Relaxed structures: In0.0625Al0.5625Ga0.375As/AlAs on GaAs(001)

Each layer is strained to the substrate's lattice, and an alloy is one quasirandom cell.

A superlattice of the two layers (Al39As48Ga7In2), relaxed in r2SCAN:
96
Lattice="7.9917 0 0 0 7.9917 0 0 0 34.1982" pbc="T T T"
Al 4.017 4.012 0.702
Al 7.97 4.013 0.698
Ga 4.014 7.974 0.694
Al 7.969 7.974 0.693
As 1.997 4.1 2.059
As 1.994 7.893 2.061
As 5.994 3.996 2.158
As 5.994 7.989 2.155
In 1.996 1.999 3.571
Al 5.992 1.995 3.582
Al 2 5.996 3.579
Al 5.993 5.995 3.585
As 0.003 5.994 5.006
As 3.994 5.993 5.009
As 4.085 1.998 5.088
As 7.897 2.002 5.09
Ga 4.006 4.011 6.464
Al 7.976 4.014 6.459
Ga 4.007 7.976 6.461
Ga 7.979 7.977 6.459
As 1.998 -0.001 7.867
As 1.995 3.997 7.866
As 5.995 4.006 7.889
As 5.993 7.982 7.888
Ga 2 1.997 9.293
Al 5.994 1.997 9.29
Ga 2 5.994 9.291
Al 5.993 5.995 9.287
As 4 2 10.718
As 7.988 1.999 10.718
As 4.01 5.991 10.698
As 7.977 5.994 10.697
Al 4.009 4.008 12.129
Al 7.977 4.009 12.123
Ga 4.008 7.98 12.123
Al 7.977 7.979 12.119
As 1.997 4.094 13.493
As 1.994 7.898 13.496
As 5.997 0.001 13.576
As 5.994 3.994 13.576
In 1.998 1.999 15.011
Al 5.992 1.997 15.007
Al 2.001 5.994 15.007
Al 5.993 5.993 15.002
As -0.001 5.996 16.431
As 3.998 5.994 16.433
As 4.096 1.998 16.528
As 7.89 1.998 16.527
Al 4.013 4.017 17.891
Al 7.975 4.018 17.889
Al 4.013 7.971 17.89
Al 7.976 7.972 17.89
As 1.998 4 19.289
As 5.995 4.018 19.327
As 1.998 7.988 19.289
As 5.994 7.97 19.327
Al 1.999 1.998 20.709
Al 5.995 1.998 20.719
Al 1.998 5.994 20.718
Al 5.994 5.994 20.756
As 0.004 1.998 22.134
As 3.994 1.998 22.134
As 0.011 5.993 22.151
As 3.986 5.993 22.15
Al 0.004 0.003 23.559
Al 3.993 0.003 23.559
Al 0.004 3.992 23.559
Al 3.993 3.992 23.559
As 1.999 0.001 24.979
As 5.995 0 24.974
As 1.999 3.994 24.978
As 5.995 3.995 24.974
Al 1.998 1.997 26.393
Al 5.994 1.997 26.393
Al 1.999 5.993 26.394
Al 5.994 5.993 26.393
As 0.002 1.998 27.808
As 3.995 1.997 27.808
As 0.001 5.993 27.813
As 3.996 5.993 27.812
Al 0.004 0.003 29.227
Al 3.993 0.003 29.227
Al 0.003 3.992 29.228
Al 3.993 3.992 29.227
As 5.994 0.01 30.635
As 5.993 3.985 30.637
As 1.998 0.003 30.652
As 1.999 3.992 30.653
Al 5.994 5.995 32.029
Al 1.997 1.996 32.079
Al 5.994 1.996 32.07
Al 1.997 5.994 32.067
As 4 2.002 33.495
As 7.987 1.998 33.498
As 4.017 5.988 33.456
As 7.969 5.993 33.458
